Relaxed crystal structures

La7InNb24O72 (P1), relaxed in r2SCAN:
{"group": "P1", "cell": {"a": 11.007, "b": 11.118, "c": 14.672, "alpha": 78.73, "beta": 112.38, "gamma": 119.22}, "sites": [["In", "1a", 0.2765, 0.6895, 0.3135], ["La", "1a", 0.2475, 0.3295, 0.6711], ["La", "1a", 0.4999, 0.1693, 0.8341], ["La", "1a", 0.5099, 0.842, 0.1663], ["La", "1a", 0.7435, 0.6667, 0.3353], ["La", "1a", 0.7551, 0.3327, 0.6699], ["La", "1a", -0.0045, 0.1662, 0.8333], ["La", "1a", -0.0044, 0.8285, 0.1742], ["Nb", "1a", 0.3928, 0.8447, 0.9166], ["Nb", "1a", 0.1174, 0.1601, 0.0877], ["Nb", "1a", 0.1381, 0.5203, 0.7587], ["Nb", "1a", 0.3641, 0.4893, 0.2365], ["Nb", "1a", 0.126, 0.6686, 0.0688], ["Nb", "1a", 0.3773, 0.3327, 0.9279], ["Nb", "1a", 0.6203, 0.3407, 0.4115], ["Nb", "1a", 0.3661, 0.6661, 0.5821], ["Nb", "1a", 0.3878, 0.0183, 0.256], ["Nb", "1a", 0.6179, 0.9889, 0.7383], ["Nb", "1a", 0.3703, 0.1703, 0.5717], ["Nb", "1a", 0.6273, 0.8404, 0.4284], ["Nb", "1a", 0.8808, 0.8359, 0.9124], ["Nb", "1a", 0.6386, 0.1802, 0.0933], ["Nb", "1a", 0.6304, 0.5183, 0.7539], ["Nb", "1a", 0.8821, 0.4961, 0.2569], ["Nb", "1a", 0.6288, 0.6624, 0.0731], ["Nb", "1a", 0.8785, 0.337, 0.926], ["Nb", "1a", 0.1369, 0.35, 0.4128], ["Nb", "1a", 0.8725, 0.6675, 0.5876], ["Nb", "1a", 0.8903, 0.0184, 0.2623], ["Nb", "1a", 0.1189, 0.9876, 0.7429], ["Nb", "1a", 0.8741, 0.1734, 0.5694], ["Nb", "1a", 0.1323, 0.835, 0.4303], ["O", "1a", -0.009, 0.0095, -0.0083], ["O", "1a", -0.0251, 0.5018, -0.0019], ["O", "1a", 0.2686, 0.6698, 0.8364], ["O", "1a", 0.2532, 0.3148, 0.179], ["O", "1a", 0.2826, 0.8174, 0.177], ["O", "1a", 0.2767, 0.1774, 0.8271], ["O", "1a", 0.2416, 0.2361, 0.9945], ["O", "1a", 0.2369, 0.757, -0.011], ["O", "1a", 0.4976, 0.7565, 0.0194], ["O", "1a", 1.015, 0.2628, 0.9971], ["O", "1a", 0.24, 0.4682, 0.3248], ["O", "1a", 0.2529, 0.5626, 0.6687], ["O", "1a", 1.0015, 0.5848, 0.6642], ["O", "1a", 0.5045, 0.44, 0.3499], ["O", "1a", 0.2236, 0.386, 0.8209], ["O", "1a", 0.2527, 0.5778, 0.1442], ["O", "1a", 0.5167, 0.581, 0.1798], ["O", "1a", 0.9964, 0.4184, 0.8279], ["O", "1a", 0.2617, 0.4786, 0.5169], ["O", "1a", 0.2718, -0.0105, 0.5067], ["O", "1a", 0.4713, 0.1695, 0.332], ["O", "1a", 0.4822, 0.8358, 0.654], ["O", "1a", 0.4722, 0.3247, 0.6666], ["O", "1a", 0.4804, 0.69, 0.3083], ["O", "1a", 0.4491, 0.7381, 0.4669], ["O", "1a", 0.5293, 0.2556, 0.5188], ["O", "1a", 0.7493, 0.2462, 0.4859], ["O", "1a", 0.2111, 0.7091, 0.4923], ["O", "1a", 0.5218, 0.9356, 0.842], ["O", "1a", 0.4981, 0.0876, 0.1643], ["O", "1a", 0.2197, 0.0453, 0.1638], ["O", "1a", 0.7601, 0.922, 0.8218], ["O", "1a", 0.5231, 0.9397, 0.3308], ["O", "1a", 0.5163, 0.1067, 0.6863], ["O", "1a", 0.7437, 0.0942, 0.6621], ["O", "1a", 0.2389, 0.8681, 0.3261], ["O", "1a", 0.4885, 0.0001, -0.0011], ["O", "1a", 0.485, 0.5054, -0.0084], ["O", "1a", 0.7737, 0.6662, 0.8394], ["O", "1a", 0.7739, 0.3367, 0.1688], ["O", "1a", 0.7563, 0.8126, 0.1815], ["O", "1a", 0.7757, 0.1761, 0.8277], ["O", "1a", 0.7344, 0.2302, 0.989], ["O", "1a", 0.7515, 0.7679, -0.0016], ["O", "1a", 0.0028, 0.763, 0.0252], ["O", "1a", 0.5148, 0.26, 0.9944], ["O", "1a", 0.7247, 0.4278, 0.3174], ["O", "1a", 0.7428, 0.5556, 0.6619], ["O", "1a", 0.5138, 0.5984, 0.6632], ["O", "1a", -0.0051, 0.4236, 0.3585], ["O", "1a", 0.7257, 0.3868, 0.8187], ["O", "1a", 0.7628, 0.5874, 0.1502], ["O", "1a", 0.0478, 0.6063, 0.2029], ["O", "1a", 0.4956, 0.4209, 0.825], ["O", "1a", 0.7623, 0.4956, 0.4991], ["O", "1a", 0.7539, -0.0188, 0.5173], ["O", "1a", -0.002, 0.1829, 0.3259], ["O", "1a", 0.9762, 0.8306, 0.6637], ["O", "1a", 0.978, 0.3247, 0.665], ["O", "1a", -0.0388, 0.6741, 0.3224], ["O", "1a", 0.9826, 0.7589, 0.4902], ["O", "1a", 0.023, 0.2418, 0.5135], ["O", "1a", 0.2533, 0.2463, 0.4797], ["O", "1a", 0.7205, 0.7212, 0.4861], ["O", "1a", 0.0212, 0.9341, 0.8442], ["O", "1a", 0.9837, 0.0665, 0.1593], ["O", "1a", 0.7309, 0.061, 0.1648], ["O", "1a", 0.2656, 0.9297, 0.8206], ["O", "1a", 1.018, 0.9293, 0.3291], ["O", "1a", 0.0175, 0.1067, 0.6878], ["O", "1a", 0.2364, 0.0903, 0.6554], ["O", "1a", 0.75, 0.9025, 0.3335]]}

La7LuNb24O72 (P1), no spin, relaxed in r2SCAN:
{"group": "P1", "cell": {"a": 11.029, "b": 11.124, "c": 14.62, "alpha": 78.85, "beta": 112.03, "gamma": 119.16}, "sites": [["Lu", "1a", 0.2796, 0.7, 0.3283], ["La", "1a", 0.2541, 0.3344, 0.671], ["La", "1a", 0.5, 0.1689, 0.8344], ["La", "1a", 0.5078, 0.8392, 0.1682], ["La", "1a", 0.7531, 0.669, 0.3349], ["La", "1a", 0.7532, 0.3327, 0.6701], ["La", "1a", -0.0022, 0.168, 0.8359], ["La", "1a", -0.0005, 0.8346, 0.1726], ["Nb", "1a", 0.3923, 0.8424, 0.9189], ["Nb", "1a", 0.1302, 0.1737, 0.0915], ["Nb", "1a", 0.1376, 0.5203, 0.7575], ["Nb", "1a", 0.3768, 0.4957, 0.2496], ["Nb", "1a", 0.1347, 0.6668, 0.0756], ["Nb", "1a", 0.3816, 0.337, 0.9292], ["Nb", "1a", 0.6363, 0.3398, 0.4146], ["Nb", "1a", 0.3739, 0.6717, 0.5862], ["Nb", "1a", 0.3865, 0.0221, 0.255], ["Nb", "1a", 0.6253, 0.9911, 0.7438], ["Nb", "1a", 0.3759, 0.1693, 0.5735], ["Nb", "1a", 0.6325, 0.8413, 0.4297], ["Nb", "1a", 0.8922, 0.8408, 0.9197], ["Nb", "1a", 0.6402, 0.1789, 0.0923], ["Nb", "1a", 0.6351, 0.5203, 0.7578], ["Nb", "1a", 0.8886, 0.4961, 0.2555], ["Nb", "1a", 0.6329, 0.6643, 0.0751], ["Nb", "1a", 0.883, 0.3428, 0.9276], ["Nb", "1a", 0.1423, 0.3476, 0.4157], ["Nb", "1a", 0.8743, 0.6706, 0.5908], ["Nb", "1a", 0.8895, 0.0198, 0.2601], ["Nb", "1a", 0.1255, 0.9917, 0.7447], ["Nb", "1a", 0.8806, 0.1716, 0.5758], ["Nb", "1a", 0.1329, 0.8352, 0.4299], ["O", "1a", -0.0176, 0.0019, -0.0046], ["O", "1a", -0.0272, 0.4992, 0.0018], ["O", "1a", 0.2658, 0.6699, 0.8346], ["O", "1a", 0.2578, 0.3235, 0.1763], ["O", "1a", 0.2784, 0.817, 0.1784], ["O", "1a", 0.2703, 0.1749, 0.8245], ["O", "1a", 0.2269, 0.2345, 0.9876], ["O", "1a", 0.2341, 0.7582, -0.0122], ["O", "1a", 0.4956, 0.7563, 0.0194], ["O", "1a", 1.0018, 0.2532, 1.0015], ["O", "1a", 0.2359, 0.4621, 0.3224], ["O", "1a", 0.2336, 0.5646, 0.6586], ["O", "1a", 0.988, 0.5762, 0.6718], ["O", "1a", 0.506, 0.4404, 0.3496], ["O", "1a", 0.2262, 0.3908, 0.8185], ["O", "1a", 0.2563, 0.5818, 0.1427], ["O", "1a", 0.524, 0.596, 0.1857], ["O", "1a", 0.9978, 0.4138, 0.8346], ["O", "1a", 0.2617, 0.4811, 0.5136], ["O", "1a", 0.2704, -0.0126, 0.5071], ["O", "1a", 0.4745, 0.1735, 0.3303], ["O", "1a", 0.4741, 0.8341, 0.6573], ["O", "1a", 0.468, 0.3213, 0.6683], ["O", "1a", 0.4696, 0.6853, 0.3129], ["O", "1a", 0.4808, 0.7341, 0.489], ["O", "1a", 0.5284, 0.2561, 0.5178], ["O", "1a", 0.753, 0.2483, 0.4849], ["O", "1a", 0.2303, 0.717, 0.4703], ["O", "1a", 0.5199, 0.9358, 0.8427], ["O", "1a", 0.5077, 0.0793, 0.173], ["O", "1a", 0.2268, 0.0539, 0.1567], ["O", "1a", 0.7614, 0.9252, 0.8173], ["O", "1a", 0.4944, 0.9178, 0.3409], ["O", "1a", 0.5078, 0.1051, 0.6855], ["O", "1a", 0.7302, 0.0934, 0.6537], ["O", "1a", 0.2257, 0.8841, 0.3171], ["O", "1a", 0.4847, -0.0012, -0.0008], ["O", "1a", 0.4776, 0.4983, -0.0004], ["O", "1a", 0.7704, 0.6684, 0.8362], ["O", "1a", 0.7721, 0.3354, 0.1672], ["O", "1a", 0.7626, 0.8175, 0.1767], ["O", "1a", 0.7694, 0.1737, 0.8241], ["O", "1a", 0.7254, 0.2322, 0.9851], ["O", "1a", 0.7373, 0.7585, -0.0105], ["O", "1a", -0.0014, 0.7591, 0.0247], ["O", "1a", 0.5018, 0.2511, 1.0009], ["O", "1a", 0.7265, 0.4311, 0.3158], ["O", "1a", 0.7308, 0.5575, 0.658], ["O", "1a", 0.4948, 0.5847, 0.6725], ["O", "1a", -0.004, 0.4237, 0.3564], ["O", "1a", 0.7265, 0.3898, 0.8182], ["O", "1a", 0.7632, 0.5893, 0.1494], ["O", "1a", 0.0476, 0.6061, 0.2013], ["O", "1a", 0.498, 0.414, 0.8332], ["O", "1a", 0.7612, 0.4948, 0.4993], ["O", "1a", 0.7615, -0.0116, 0.5113], ["O", "1a", -0.0102, 0.1776, 0.3289], ["O", "1a", 0.9746, 0.8305, 0.6647], ["O", "1a", 0.972, 0.3231, 0.6688], ["O", "1a", -0.0354, 0.6734, 0.3215], ["O", "1a", 0.9957, 0.7463, 0.4996], ["O", "1a", 0.0267, 0.2481, 0.517], ["O", "1a", 0.2532, 0.2456, 0.4792], ["O", "1a", 0.7333, 0.7277, 0.4827], ["O", "1a", 0.0212, 0.9355, 0.8445], ["O", "1a", 0.9991, 0.0699, 0.1689], ["O", "1a", 0.7333, 0.0607, 0.1598], ["O", "1a", 0.2646, 0.9298, 0.8181], ["O", "1a", 1.0013, 0.9172, 0.3371], ["O", "1a", 0.0081, 0.1048, 0.6875], ["O", "1a", 0.2262, 0.091, 0.6508], ["O", "1a", 0.7323, 0.8988, 0.324]]}

La7InNb24O72 (P1), no spin, relaxed in r2SCAN:
{"group": "P1", "cell": {"a": 11.006, "b": 11.118, "c": 14.67, "alpha": 78.73, "beta": 112.37, "gamma": 119.19}, "sites": [["In", "1a", 0.275, 0.6896, 0.3134], ["La", "1a", 0.2466, 0.3298, 0.6708], ["La", "1a", 0.4987, 0.1691, 0.8338], ["La", "1a", 0.5085, 0.8417, 0.1659], ["La", "1a", 0.7427, 0.6667, 0.335], ["La", "1a", 0.7535, 0.3328, 0.6695], ["La", "1a", -0.0058, 0.1663, 0.833], ["La", "1a", -0.0054, 0.8283, 0.1741], ["Nb", "1a", 0.3915, 0.8443, 0.9163], ["Nb", "1a", 0.1174, 0.1608, 0.0881], ["Nb", "1a", 0.1366, 0.5203, 0.7579], ["Nb", "1a", 0.3636, 0.4896, 0.2369], ["Nb", "1a", 0.1251, 0.6682, 0.0687], ["Nb", "1a", 0.376, 0.3329, 0.9276], ["Nb", "1a", 0.6201, 0.3407, 0.4114], ["Nb", "1a", 0.3661, 0.6665, 0.5823], ["Nb", "1a", 0.3869, 0.0185, 0.2557], ["Nb", "1a", 0.6173, 0.9889, 0.7384], ["Nb", "1a", 0.3695, 0.17, 0.5715], ["Nb", "1a", 0.6262, 0.8404, 0.4281], ["Nb", "1a", 0.8814, 0.8372, 0.913], ["Nb", "1a", 0.6374, 0.1802, 0.0928], ["Nb", "1a", 0.6301, 0.5186, 0.7546], ["Nb", "1a", 0.8813, 0.4954, 0.2569], ["Nb", "1a", 0.6281, 0.6624, 0.0729], ["Nb", "1a", 0.8777, 0.3371, 0.9257], ["Nb", "1a", 0.1366, 0.3495, 0.4129], ["Nb", "1a", 0.8711, 0.6682, 0.5877], ["Nb", "1a", 0.889, 0.0183, 0.2619], ["Nb", "1a", 0.1184, 0.9884, 0.7425], ["Nb", "1a", 0.8731, 0.1733, 0.5693], ["Nb", "1a", 0.131, 0.8342, 0.4303], ["O", "1a", -0.0116, 0.0084, -0.0085], ["O", "1a", -0.027, 0.5014, -0.0024], ["O", "1a", 0.2664, 0.6695, 0.8358], ["O", "1a", 0.2517, 0.3149, 0.1784], ["O", "1a", 0.2808, 0.8172, 0.1765], ["O", "1a", 0.2747, 0.1769, 0.826], ["O", "1a", 0.2384, 0.2349, 0.9933], ["O", "1a", 0.2347, 0.7569, -0.0118], ["O", "1a", 0.4952, 0.7558, 0.0189], ["O", "1a", 1.0125, 0.2618, 0.997], ["O", "1a", 0.2381, 0.4681, 0.3242], ["O", "1a", 0.2506, 0.5626, 0.668], ["O", "1a", 0.9987, 0.5841, 0.6641], ["O", "1a", 0.5026, 0.4396, 0.3494], ["O", "1a", 0.2219, 0.3858, 0.8204], ["O", "1a", 0.2511, 0.5776, 0.1435], ["O", "1a", 0.5155, 0.5814, 0.1799], ["O", "1a", 0.9945, 0.4176, 0.8277], ["O", "1a", 0.2596, 0.4784, 0.5161], ["O", "1a", 0.2697, -0.0112, 0.5063], ["O", "1a", 0.4693, 0.1694, 0.3314], ["O", "1a", 0.4807, 0.8356, 0.6538], ["O", "1a", 0.4695, 0.3234, 0.6662], ["O", "1a", 0.4777, 0.6895, 0.3078], ["O", "1a", 0.4479, 0.738, 0.4669], ["O", "1a", 0.5278, 0.2549, 0.5184], ["O", "1a", 0.7479, 0.2458, 0.4848], ["O", "1a", 0.2098, 0.7087, 0.4918], ["O", "1a", 0.5202, 0.9351, 0.8416], ["O", "1a", 0.4968, 0.0875, 0.164], ["O", "1a", 0.2181, 0.0453, 0.163], ["O", "1a", 0.7591, 0.9225, 0.8208], ["O", "1a", 0.521, 0.9394, 0.3307], ["O", "1a", 0.5136, 0.106, 0.6859], ["O", "1a", 0.741, 0.0946, 0.6608], ["O", "1a", 0.2368, 0.868, 0.3255], ["O", "1a", 0.4866, -0.0004, -0.0016], ["O", "1a", 0.4824, 0.504, -0.0078], ["O", "1a", 0.7718, 0.6666, 0.8387], ["O", "1a", 0.7721, 0.3366, 0.1679], ["O", "1a", 0.7546, 0.8124, 0.1806], ["O", "1a", 0.7733, 0.1758, 0.827], ["O", "1a", 0.7322, 0.2303, 0.9882], ["O", "1a", 0.7481, 0.7668, -0.0032], ["O", "1a", 0.0006, 0.7622, 0.0249], ["O", "1a", 0.5121, 0.259, 0.994], ["O", "1a", 0.7227, 0.4277, 0.3165], ["O", "1a", 0.74, 0.5553, 0.661], ["O", "1a", 0.5107, 0.5969, 0.6629], ["O", "1a", -0.0075, 0.4221, 0.3579], ["O", "1a", 0.7238, 0.387, 0.8181], ["O", "1a", 0.7615, 0.5875, 0.1495], ["O", "1a", 0.0464, 0.606, 0.2027], ["O", "1a", 0.494, 0.4206, 0.8251], ["O", "1a", 0.7603, 0.4949, 0.4985], ["O", "1a", 0.7526, -0.019, 0.5168], ["O", "1a", -0.004, 0.1821, 0.3256], ["O", "1a", 0.9739, 0.8304, 0.6635], ["O", "1a", 0.976, 0.3248, 0.6643], ["O", "1a", -0.0404, 0.6733, 0.3222], ["O", "1a", 0.9807, 0.7579, 0.4902], ["O", "1a", 0.0219, 0.2414, 0.5134], ["O", "1a", 0.2523, 0.2462, 0.4787], ["O", "1a", 0.7186, 0.7207, 0.4855], ["O", "1a", 0.02, 0.934, 0.844], ["O", "1a", 0.9828, 0.0665, 0.1592], ["O", "1a", 0.7293, 0.0608, 0.1642], ["O", "1a", 0.264, 0.9296, 0.8197], ["O", "1a", 1.0151, 0.928, 0.3288], ["O", "1a", 0.015, 0.1065, 0.6875], ["O", "1a", 0.2327, 0.0896, 0.6537], ["O", "1a", 0.7473, 0.9017, 0.3326]]}
